Relaxed structures from a DFT study of these cases:
- an O vacancy near the interface of amorphous Al2O3 on amorphous In3GaZn2O8
- an O vacancy with added F near the interface of amorphous Al2O3 on amorphous In3GaZn2O8

They can include metastable forms and reference structures, such as a clean host or a free molecule. Learned potentials proposed many of the starting structures, and made any amorphous part.

A periodic cell (Al52FGa10In30O158Zn20, charge +3), relaxed in r2SCAN:
271
Lattice="11 0 0 0 11 0 0 0 26.1985" pbc="T T T"
O 0.332 10.124 0.2
In 8.255 3.501 0.302
O 7.523 9.446 0.258
O 5.549 7.089 0.625
Zn 3.567 0.293 0.739
In 2.554 3.673 0.678
Zn 6.839 0.189 0.799
O 9.161 5.182 1.02
Ga 5.697 5.195 1.056
In 3.476 7.439 1.123
In 9.395 9.225 1.096
O 5.948 3.155 1.171
O 1.335 7.825 1.179
In 10.926 6.267 1.286
O 3.818 5.189 1.443
Zn 0.035 2.238 1.576
O 9.172 2.277 1.694
O 3.29 9.644 1.725
O 3.352 1.95 1.849
Zn 1.345 9.756 1.99
O 9.382 7.533 2.385
O 5.861 0.055 2.468
O 1.286 3.41 2.504
O 0.853 0.672 2.624
O 8.861 10.582 2.611
Zn 8.394 5.724 2.707
In 5.283 2.068 2.818
O 6.466 5.605 2.79
O 3.955 7.256 3.198
Ga 2.26 1.705 3.403
Zn 4.109 5.188 3.43
Zn 8.849 2.702 3.511
O 0.542 6.441 3.498
Ga 10.325 0.026 3.639
In 4.264 9.536 3.568
O 0.214 9.36 3.676
O 7.14 1.973 3.928
O 9.382 4.488 3.96
Ga 10.184 7.676 4.092
O 3.581 0.497 4.218
O 4.67 3.517 4.238
Zn 2.28 7.122 4.248
In 7.263 10.694 4.157
In 0.615 4.393 4.252
O 6.087 8.958 4.34
In 6.352 6.907 4.541
O 10.052 1.535 4.62
O 2.602 5.29 4.818
O 1.79 2.54 5.012
O 8.501 7.12 4.971
O 2.908 8.75 5.195
Zn 1.133 9.444 5.44
O 8.911 10.177 5.535
In 6.327 2.859 5.634
O 6.795 4.997 5.713
O 10.857 7.977 5.894
Zn 4.307 0.532 6
O 6.368 0.523 5.984
In 8.909 5.006 6.003
In 3.174 3.855 6.127
O 0.018 4.806 6.198
O 5.082 6.879 6.254
In 9.227 1.05 6.488
Zn 1.181 1.619 6.604
O 4.544 2.385 6.659
O 8.161 2.96 6.74
In 8.889 8.401 6.814
O 0.908 10.713 6.847
Zn 0.356 6.487 7.119
In 3.885 8.304 7.094
Zn 5.813 5.486 7.316
O 10.621 2.247 7.492
O 9.285 6.416 7.605
O 4.28 10.342 7.578
O 2.152 2.846 7.779
O 1.827 7.909 7.856
O 7.171 8.774 7.931
In 6.436 10.786 7.986
O 4.179 4.725 8.112
Ga 0.921 9.539 8.271
O 8.409 0.575 8.361
In 4.039 2.572 8.734
F 0.991 5.449 8.693
In 7.83 2.775 8.85
O 10.175 9.154 8.822
O 5.994 1.74 8.902
O 6.808 4.859 8.88
In 0.436 3.354 9.098
Zn 8.637 5.641 9.235
O 4.435 8.023 9.197
Zn 2.176 7.131 9.614
O 9.413 3.91 9.726
O 1.782 9.893 9.839
In 6.586 8.195 9.861
In 3.918 10.045 9.851
O 3.406 1.09 10.06
In 4.908 5.201 10.096
In 9.34 0.101 10.159
O 10.899 1.45 10.207
O 6.057 10.241 10.156
O 8.53 7.233 10.395
Ga 10.189 8.093 10.399
O 1.941 3.695 10.496
Zn 1.566 0.676 10.58
O 4.731 3.246 10.762
O 0.601 7.06 10.84
Zn 5.986 1.507 10.89
O 7.985 1.657 10.857
O 3.239 6.275 11.001
O 6.051 6.564 11.17
O 9.852 9.577 11.534
Ga 3.126 2.781 11.659
In 9.217 2.98 11.858
In 1.465 5.338 11.9
O 3.754 9.574 12.026
Zn 7.908 6.409 12.125
O 2.112 1.346 12.308
In 4.458 7.486 12.267
O 10.86 4.022 12.396
O 7.938 4.554 12.56
O 5.289 1.238 12.681
O 6.18 8.624 12.732
O 2.967 4.131 12.906
Zn 5.439 10.362 12.883
O 10.016 1.411 13.255
Ga 9.911 9.021 13.306
O 8.669 7.63 13.456
Ga 0.827 1.457 13.592
In 2.418 9.45 13.631
O 0.591 8.401 13.761
O 0.908 5.675 14.029
O 3.383 7.517 13.987
Al 10.942 4.24 14.133
Ga 5.895 2.084 14.194
O 5.69 3.925 14.221
Al 7.538 4.252 14.26
O 7.708 2.436 14.412
Zn 3.872 4.531 14.445
In 7.131 8.516 14.613
O 1.319 10.973 14.552
O 0.918 2.901 14.723
O 6.336 10.49 14.654
O 9.387 9.957 14.829
O 9.411 4.532 14.956
Al 0.722 7.103 14.96
In 9.128 1.101 15.2
O 7.266 5.744 15.336
O 3.056 9.401 15.69
O 5.225 1.605 15.9
O 4.043 5.804 15.938
Al 8.959 5.965 15.944
O 10.17 7.27 15.851
Al 3.628 7.657 15.859
O 5.609 7.713 15.948
O 1.902 6.909 16.226
Al 6.11 0.096 16.288
O 2.993 3.559 16.275
Al 9.751 8.984 16.316
Al 1.815 10.543 16.259
Al 5.771 5.887 16.406
Al 1.203 2.663 16.489
O 8.058 8.519 16.631
O 10.365 2.089 16.675
Al 2.345 5.217 16.708
O 7.793 0.434 16.771
O 2.039 1.167 16.866
Al 4.527 2.899 16.947
O 0.277 9.739 16.928
O 0.62 4.33 17.056
O 5.737 4.202 17.212
Al 9.761 3.581 17.445
O 5.474 9.879 17.393
O 8.876 5.16 17.511
Al 6.521 8.312 17.501
O 8.028 2.893 17.859
O 3.837 7.784 17.86
O 6.621 6.435 17.973
Al 7.259 4.471 18.123
O 2.57 10.277 18.199
Al 7.896 1.231 18.347
O 4.19 2.051 18.431
Al 4.071 9.434 18.355
O 2.518 5.325 18.461
Al 2.524 1.154 18.698
Al 0.814 9.639 18.667
O 1.402 2.585 18.816
Al 2.693 6.99 18.942
Al 1.093 4.378 19.103
O 6.452 0.619 19.179
O 10.174 3.513 19.236
O 1.301 8.016 19.166
O 6.81 8.581 19.255
O 10.124 9.105 19.263
O 9.308 0.892 19.368
O 0.018 5.759 19.521
O 0.77 0.219 19.572
Al 10.867 1.861 19.561
Al 7.197 6.85 19.698
Al 5.049 1.576 19.938
O 7.495 4.771 19.884
Al 10.643 7.466 19.912
Al 9.405 5.048 20.048
O 8.91 6.834 20.084
O 4.509 9.397 20.147
Al 6.36 10.028 20.303
Al 9.448 10.361 20.264
O 3.341 0.909 20.38
O 3.416 6.808 20.536
O 5.877 2.882 20.931
O 1.808 4.317 20.907
O 5.912 6.427 20.873
O 7.95 10.221 21.097
O 0.402 1.918 21.3
Al 6.099 4.68 21.309
Al 4.794 7.796 21.294
O 5.544 0.405 21.404
Al 0.925 0.201 21.469
Al 3.775 10.528 21.475
Al 2.932 5.505 21.605
O 0.15 7.439 21.637
O 2.071 9.848 21.561
O 9.781 4.653 21.748
O 10.398 10.38 21.732
O 6.127 8.804 21.976
Al 1.359 3.098 22.111
O 4.335 4.59 22.2
Al 6.41 1.75 22.258
Al 1.711 8.193 22.411
Al 0.118 5.745 22.599
O 3.605 8.252 22.607
O 8.104 2.167 22.714
Al 7.543 9.512 22.657
O 7.154 4.8 22.821
O 1.881 6.33 22.765
Al 8.713 3.893 22.945
O 2.765 2.392 22.974
O 3.952 10.889 23.301
O 0.978 0.429 23.432
O 0.709 4.072 23.386
Al 10.428 9.973 23.424
Al 4.104 3.415 23.52
O 8.971 8.854 23.472
O 7.015 10.968 23.648
O 5.55 2.39 23.685
Al 2.628 0.858 23.872
O 0.736 8.818 23.877
O 10.072 5.988 23.973
O 4.986 6.377 24.092
Al 8.321 1.197 24.234
Al 6.54 5.708 24.241
Al 4.112 7.84 24.227
Al 5.36 10.716 24.363
Al 9.252 7.388 24.483
O 9.774 0.261 24.555
O 9.294 3.496 24.59
O 5.342 9.025 24.848
O 7.55 7.058 24.858
Al 0.001 3.956 24.983
Al 0.479 0.64 25.31
O 3.96 3.375 25.301
O 2.782 7.995 25.355
O 2.302 0.655 25.547
Al 5.635 2.565 25.603
O 6.534 4.538 25.57
Al 1.022 8.483 25.644
O 7.417 1.736 25.66
O 5.151 0.719 25.818
O 0.366 2.351 25.829
Al 6.526 8.149 25.847
O 10.237 7.828 25.888
O 0.935 4.904 26.185

A periodic cell (Al52FGa10In30O158Zn20, charge -1), relaxed in r2SCAN:
271
Lattice="11 0 0 0 11 0 0 0 26.1985" pbc="T T T"
O 7.553 9.451 0.24
O 0.338 10.055 0.204
In 8.213 3.51 0.411
In 2.549 3.708 0.634
O 5.506 7.148 0.598
Zn 6.974 0.225 0.799
Zn 3.592 0.291 0.764
O 9.247 5.173 0.927
O 5.98 3.162 1.121
Ga 5.704 5.254 1.06
In 3.447 7.425 1.139
In 9.404 9.083 1.101
O 1.301 7.716 1.162
O 3.83 5.191 1.428
In 0.111 5.984 1.434
Zn 0.024 2.365 1.633
O 9.153 2.194 1.683
O 3.258 9.638 1.748
O 3.264 1.987 1.869
Zn 1.317 9.686 1.992
O 1.017 3.952 2.219
O 5.861 0.032 2.39
O 9.495 7.448 2.394
O 0.834 0.726 2.55
O 8.852 10.47 2.603
In 5.342 2.031 2.736
O 6.556 5.661 2.705
Zn 8.47 5.719 2.651
O 3.954 7.213 3.201
Ga 2.325 1.509 3.45
Zn 8.828 2.684 3.52
Zn 4.044 5.079 3.459
Ga 10.324 0.039 3.557
O 0.601 6.459 3.625
In 4.266 9.449 3.586
O 0.239 9.387 3.683
O 7.147 1.899 3.946
O 9.402 4.479 3.91
O 4.813 3.473 4.046
Ga 10.216 7.672 4.134
O 3.569 0.379 4.245
In 7.237 10.693 4.189
In 0.658 4.36 4.287
O 6.111 8.916 4.306
Zn 2.344 7.061 4.37
In 6.366 6.848 4.54
O 9.994 1.473 4.607
O 1.667 2.535 4.782
O 2.652 5.213 4.877
O 8.515 7.121 4.973
O 2.958 8.714 5.225
Zn 1.175 9.41 5.476
In 6.201 2.877 5.603
O 8.796 10.155 5.62
O 6.804 4.986 5.67
O 10.854 7.992 5.94
O 6.231 0.525 5.982
In 8.895 4.927 5.97
Zn 4.204 0.699 6.05
O 10.964 4.644 6.222
O 5.107 6.854 6.283
In 9.193 1.039 6.503
Zn 1.098 1.808 6.461
O 4.354 2.586 6.581
O 8.081 2.916 6.712
O 0.948 10.835 6.705
In 2.869 4.495 6.784
In 8.85 8.38 6.828
Zn 0.26 6.395 7.085
In 4.067 8.397 7.07
Zn 5.936 5.473 7.368
O 9.283 6.393 7.595
O 4.235 10.431 7.618
O 10.591 1.955 7.661
F 1.924 8.516 7.742
O 2.074 2.865 7.835
O 1.907 5.995 7.881
O 7.085 8.742 7.951
In 6.39 10.812 7.986
O 4.361 4.688 8.295
Ga 0.81 9.947 8.268
O 8.346 0.53 8.394
In 4.03 2.531 8.692
In 7.838 2.788 8.834
O 10.159 9.235 8.791
O 5.987 1.76 8.877
O 6.934 4.841 8.965
In 0.397 3.123 9.154
O 4.27 8.064 9.202
Zn 8.709 5.657 9.282
Zn 2.447 6.919 9.449
O 9.475 3.906 9.727
In 6.603 8.241 9.925
O 1.639 9.977 9.874
In 3.802 10.094 9.859
O 3.316 1.146 10.079
In 9.294 0.108 10.181
In 5.071 5.109 10.22
O 5.98 10.248 10.16
Ga 10.319 8.118 10.334
O 8.624 7.281 10.406
O 10.778 1.5 10.513
O 1.888 3.737 10.473
O 0.691 6.958 10.58
Zn 1.475 0.665 10.754
O 4.743 3.196 10.817
Zn 5.975 1.542 10.896
O 7.962 1.681 10.878
O 3.346 6.215 11.071
O 6.129 6.592 11.168
O 9.92 9.559 11.531
Ga 3.093 2.768 11.619
In 9.299 2.948 11.83
In 1.496 5.338 11.873
O 3.691 9.564 11.999
Zn 7.983 6.408 12.116
In 4.474 7.534 12.246
O 2.164 1.343 12.422
O 10.854 4.081 12.442
O 7.99 4.551 12.589
O 5.311 1.253 12.711
O 6.216 8.641 12.678
Zn 5.466 10.385 12.817
O 2.922 4.091 12.906
O 10.037 1.44 13.336
Ga 9.928 9.004 13.301
O 8.704 7.609 13.497
In 2.438 9.485 13.641
Ga 0.854 1.473 13.655
O 0.618 8.393 13.748
O 3.42 7.556 13.996
O 0.946 5.684 14.062
Ga 5.901 2.086 14.207
O 5.705 3.935 14.237
Al 10.971 4.255 14.168
Al 7.551 4.241 14.271
Zn 3.884 4.555 14.376
O 7.709 2.442 14.489
In 7.12 8.537 14.566
O 1.294 10.955 14.598
O 6.347 10.481 14.689
O 0.928 2.915 14.78
O 9.405 9.948 14.828
Al 0.751 7.116 14.97
O 9.455 4.521 15.053
In 9.147 1.101 15.227
O 7.286 5.728 15.355
O 3.066 9.411 15.72
Al 3.644 7.665 15.841
O 5.248 1.606 15.936
O 4.048 5.796 15.912
O 10.207 7.276 15.875
O 5.617 7.707 15.938
Al 8.967 5.998 15.968
O 1.927 6.927 16.24
Al 6.141 0.093 16.3
O 2.998 3.554 16.322
Al 9.757 8.983 16.312
Al 1.819 10.54 16.279
Al 5.771 5.879 16.388
Al 1.232 2.672 16.538
O 8.074 8.481 16.624
O 10.39 2.077 16.723
Al 2.369 5.224 16.698
O 7.829 0.414 16.802
O 2.062 1.16 16.886
O 0.278 9.741 16.948
Al 4.531 2.893 16.965
O 0.632 4.353 17.057
O 5.727 4.207 17.223
Al 9.772 3.611 17.389
O 5.487 9.875 17.399
O 8.879 5.192 17.547
Al 6.528 8.304 17.485
O 8.03 2.911 17.826
O 3.855 7.775 17.872
O 6.608 6.437 17.964
Al 7.253 4.481 18.115
O 2.58 10.278 18.225
Al 7.905 1.257 18.349
Al 4.078 9.429 18.349
O 4.199 2.058 18.462
O 2.535 5.336 18.456
Al 2.533 1.159 18.717
Al 0.82 9.649 18.684
O 1.419 2.606 18.798
Al 2.696 6.997 18.951
Al 1.084 4.41 19.078
O 6.456 0.64 19.166
O 10.185 3.526 19.185
O 1.31 8.031 19.171
O 6.804 8.583 19.244
O 10.133 9.128 19.283
O 9.309 0.918 19.376
O 0.015 5.794 19.448
Al 10.869 1.884 19.531
O 0.771 0.242 19.561
Al 7.185 6.851 19.692
O 7.476 4.777 19.87
Al 10.639 7.474 19.917
Al 5.062 1.585 19.973
Al 9.41 5.075 19.95
O 8.896 6.848 20.041
O 4.505 9.399 20.143
Al 6.352 10.032 20.289
Al 9.452 10.388 20.271
O 3.327 0.925 20.406
O 3.399 6.821 20.558
O 1.803 4.345 20.901
O 5.9 6.429 20.866
O 5.901 2.869 20.967
O 7.943 10.244 21.073
O 0.409 1.936 21.272
Al 6.111 4.672 21.316
Al 4.793 7.801 21.311
O 5.541 0.402 21.38
Al 0.925 0.223 21.475
O 2.049 9.852 21.539
Al 3.764 10.522 21.479
O 9.812 4.665 21.626
Al 2.911 5.527 21.643
O 0.12 7.461 21.632
O 10.383 10.431 21.746
O 6.136 8.817 21.966
Al 1.338 3.127 22.091
O 4.331 4.596 22.189
Al 6.49 1.699 22.306
Al 1.673 8.184 22.396
Al 0.077 5.781 22.529
O 3.588 8.297 22.599
O 8.151 2.305 22.682
Al 7.522 9.595 22.659
O 7.152 4.874 22.826
O 1.854 6.326 22.808
O 2.733 2.438 22.996
Al 8.795 4.122 22.977
O 0.599 4.067 23.338
O 3.952 10.935 23.287
O 0.994 0.447 23.421
Al 10.411 10.001 23.438
Al 4.116 3.422 23.504
O 8.939 8.905 23.469
O 6.984 0.091 23.555
O 5.56 2.408 23.675
O 9.764 5.896 23.76
Al 2.625 0.884 23.878
O 0.72 8.828 23.863
O 4.951 6.428 24.051
Al 6.5 5.763 24.238
Al 4.091 7.895 24.228
Al 8.547 1.54 24.261
Al 5.377 10.791 24.346
Al 9.189 7.383 24.428
O 9.81 0.327 24.567
O 9.316 3.355 24.593
O 7.494 7.118 24.841
O 5.337 9.09 24.819
Al 0.041 3.851 24.979
O 3.976 3.383 25.283
Al 0.511 0.595 25.369
O 2.77 8.027 25.362
O 2.327 0.604 25.548
O 7.434 1.773 25.633
Al 5.653 2.57 25.577
O 6.546 4.608 25.572
Al 0.98 8.402 25.632
O 5.155 0.754 25.819
O 10.223 7.777 25.786
Al 6.496 8.208 25.84
O 0.435 2.323 25.858
O 1.016 4.957 25.946

A periodic cell (Al52FGa10In30O158Zn20, charge -1), relaxed in r2SCAN:
271
Lattice="11 0 0 0 11 0 0 0 26.1985" pbc="T T T"
O 7.537 9.476 0.245
O 0.327 10.076 0.204
In 8.217 3.523 0.395
In 2.533 3.724 0.649
O 5.513 7.164 0.605
Zn 6.94 0.249 0.805
Zn 3.591 0.324 0.775
O 9.209 5.199 0.95
Ga 5.7 5.269 1.038
O 5.952 3.186 1.141
In 3.442 7.454 1.111
O 1.295 7.738 1.148
In 9.391 9.11 1.095
O 3.825 5.212 1.412
In 0.076 6.024 1.417
Zn 0.021 2.347 1.64
O 9.146 2.22 1.682
O 3.255 9.665 1.746
O 3.266 2.014 1.91
Zn 1.315 9.719 1.98
O 1.009 3.927 2.25
O 5.85 0.111 2.404
O 9.456 7.476 2.396
O 0.843 0.746 2.607
O 8.862 10.508 2.596
O 6.506 5.643 2.727
Zn 8.435 5.731 2.669
In 5.315 2.105 2.791
O 3.917 7.247 3.17
Zn 4.11 5.175 3.423
Ga 2.328 1.519 3.488
Zn 8.846 2.711 3.514
Ga 10.306 0.033 3.613
O 0.58 6.482 3.588
In 4.264 9.44 3.587
O 0.244 9.393 3.667
O 7.144 1.95 3.939
O 9.39 4.506 3.935
Ga 10.201 7.689 4.13
O 4.705 3.514 4.187
O 6.156 8.918 4.164
In 7.26 10.698 4.159
O 3.575 0.373 4.267
In 0.628 4.395 4.283
Zn 2.307 7.104 4.332
O 10.038 1.527 4.605
In 6.412 6.889 4.561
O 2.645 5.268 4.83
O 1.773 2.558 4.899
O 8.528 7.149 4.991
O 2.96 8.71 5.24
Zn 1.178 9.422 5.437
O 8.906 10.186 5.549
In 6.307 2.86 5.634
O 6.816 4.988 5.649
O 10.864 8.012 5.923
O 6.333 0.453 5.983
In 8.92 4.987 6.006
Zn 4.306 0.498 6.057
In 3.14 3.893 6.219
O 0.019 4.791 6.201
O 5.183 6.965 6.279
In 9.221 1.069 6.505
Zn 1.173 1.602 6.569
O 4.516 2.372 6.61
O 8.127 2.951 6.734
O 1.065 10.67 6.847
In 8.897 8.421 6.864
Zn 0.335 6.471 7.127
In 3.925 8.274 7.182
Zn 5.876 5.496 7.311
O 10.629 2.055 7.586
O 9.279 6.418 7.61
O 4.277 10.326 7.634
O 2.161 2.821 7.753
O 1.862 7.876 7.887
O 7.207 8.786 8.039
In 6.43 10.78 8.027
O 4.193 4.723 8.071
Ga 0.959 9.523 8.271
O 8.391 0.545 8.378
In 4.033 2.56 8.725
F 0.988 5.427 8.696
O 10.202 9.134 8.825
O 5.995 1.748 8.866
In 7.827 2.794 8.856
O 6.841 4.843 8.903
In 0.435 3.273 9.054
Zn 8.636 5.646 9.252
O 4.485 8.044 9.283
Zn 2.113 7.072 9.641
O 9.438 3.916 9.728
O 1.751 9.869 9.87
In 3.881 10.075 9.893
In 6.593 8.232 9.995
O 3.356 1.117 10.076
In 4.907 5.193 10.051
In 9.343 0.115 10.16
O 6.03 10.292 10.221
O 10.81 1.521 10.437
O 8.53 7.224 10.443
Ga 10.191 8.081 10.41
O 1.89 3.642 10.502
Zn 1.487 0.652 10.626
O 4.729 3.253 10.738
Zn 5.99 1.548 10.885
O 7.978 1.674 10.869
O 0.565 7.013 10.887
O 3.222 6.246 11
O 6.053 6.483 11.201
Ga 3.122 2.704 11.613
O 9.839 9.559 11.553
In 9.328 2.931 11.809
In 1.481 5.251 11.91
O 3.719 9.531 12.018
Zn 7.908 6.34 12.148
In 4.458 7.482 12.233
O 2.153 1.272 12.372
O 10.845 4.054 12.508
O 6.237 8.604 12.626
O 5.296 1.254 12.686
O 8.035 4.507 12.663
Zn 5.487 10.366 12.765
O 2.965 4.05 12.89
O 10.041 1.41 13.321
Ga 9.922 8.962 13.31
O 8.697 7.561 13.508
Ga 0.863 1.437 13.619
In 2.431 9.457 13.625
O 0.609 8.365 13.778
O 3.412 7.521 13.983
O 0.974 5.62 14.135
Ga 5.899 2.039 14.204
Al 10.973 4.208 14.238
O 5.701 3.889 14.269
Al 7.53 4.183 14.312
Zn 3.878 4.504 14.393
O 7.705 2.391 14.514
In 7.115 8.518 14.541
O 1.292 10.926 14.585
O 6.335 10.459 14.661
O 0.943 2.853 14.784
O 9.396 9.917 14.831
Al 0.756 7.085 14.989
In 9.174 1.069 15.223
O 9.49 4.441 15.211
O 7.296 5.673 15.386
O 3.076 9.389 15.707
Al 3.647 7.645 15.83
O 5.245 1.572 15.935
O 4.047 5.775 15.906
O 10.213 7.246 15.894
O 5.623 7.68 15.919
Al 8.958 5.991 16.019
Al 6.147 0.064 16.281
O 3.007 3.532 16.313
O 1.937 6.924 16.259
Al 9.758 8.957 16.312
Al 1.823 10.515 16.26
Al 5.766 5.854 16.394
Al 1.246 2.637 16.547
O 8.076 8.434 16.617
O 10.403 2.043 16.738
Al 2.37 5.206 16.686
O 7.832 0.381 16.793
O 2.08 1.128 16.878
O 0.281 9.722 16.939
Al 4.535 2.867 16.96
O 0.648 4.336 17.038
O 5.718 4.188 17.238
Al 9.77 3.619 17.313
O 5.494 9.853 17.387
Al 6.526 8.282 17.477
O 8.877 5.203 17.612
O 8.03 2.902 17.789
O 3.871 7.758 17.869
O 6.593 6.425 17.967
Al 7.247 4.459 18.123
O 2.585 10.255 18.228
Al 7.906 1.248 18.326
Al 4.085 9.412 18.34
O 2.538 5.319 18.447
O 4.197 2.036 18.458
Al 2.535 1.136 18.709
Al 0.823 9.636 18.672
O 1.427 2.591 18.77
Al 2.693 6.983 18.933
O 10.191 3.521 19.146
Al 1.079 4.396 19.056
O 6.459 0.637 19.163
O 1.31 8.02 19.166
O 6.805 8.576 19.238
O 10.132 9.121 19.274
O 9.305 0.911 19.364
O 0.024 5.788 19.442
O 0.772 0.234 19.542
Al 10.865 1.879 19.492
Al 7.183 6.844 19.687
O 7.462 4.76 19.876
Al 9.41 5.064 19.908
Al 10.636 7.466 19.906
Al 5.057 1.577 19.969
O 8.894 6.838 20.029
O 4.509 9.396 20.138
Al 6.354 10.031 20.277
Al 9.448 10.383 20.259
O 3.321 0.917 20.408
O 3.398 6.817 20.545
O 1.803 4.336 20.889
O 5.899 6.431 20.866
O 5.881 2.868 20.968
O 7.941 10.24 21.069
O 0.409 1.934 21.246
Al 6.106 4.673 21.309
Al 4.79 7.801 21.296
Al 0.924 0.224 21.449
O 5.54 0.4 21.38
O 2.044 9.851 21.539
Al 3.761 10.514 21.477
O 9.803 4.664 21.605
Al 2.904 5.524 21.628
O 0.109 7.466 21.624
O 10.382 10.436 21.733
O 6.13 8.817 21.971
Al 1.329 3.124 22.078
O 4.324 4.604 22.195
Al 6.473 1.71 22.301
Al 1.663 8.182 22.385
Al 0.065 5.782 22.508
O 3.584 8.296 22.586
O 8.136 2.309 22.679
Al 7.516 9.6 22.655
O 7.146 4.875 22.823
O 1.844 6.324 22.792
O 2.723 2.439 22.995
Al 8.788 4.118 22.958
O 0.59 4.064 23.329
O 3.946 10.935 23.288
O 0.983 0.449 23.424
Al 10.408 10.015 23.426
Al 4.101 3.428 23.506
O 8.936 8.916 23.468
O 6.987 0.101 23.563
O 5.545 2.412 23.679
O 9.764 5.905 23.75
Al 2.618 0.885 23.875
O 0.708 8.832 23.857
O 4.949 6.438 24.07
Al 6.499 5.77 24.231
Al 4.091 7.909 24.215
Al 8.514 1.528 24.254
Al 5.372 10.804 24.346
Al 9.191 7.392 24.418
O 9.797 0.335 24.561
O 9.305 3.365 24.588
O 7.495 7.124 24.842
O 5.335 9.101 24.818
Al 0.032 3.852 24.969
O 3.959 3.392 25.29
O 2.765 8.047 25.346
Al 0.501 0.609 25.356
O 2.321 0.622 25.552
O 7.418 1.792 25.638
Al 5.638 2.587 25.586
O 6.537 4.608 25.567
Al 0.972 8.42 25.624
O 5.145 0.767 25.82
O 10.214 7.786 25.789
Al 6.497 8.22 25.835
O 0.423 2.33 25.863
O 0.986 4.957 25.965
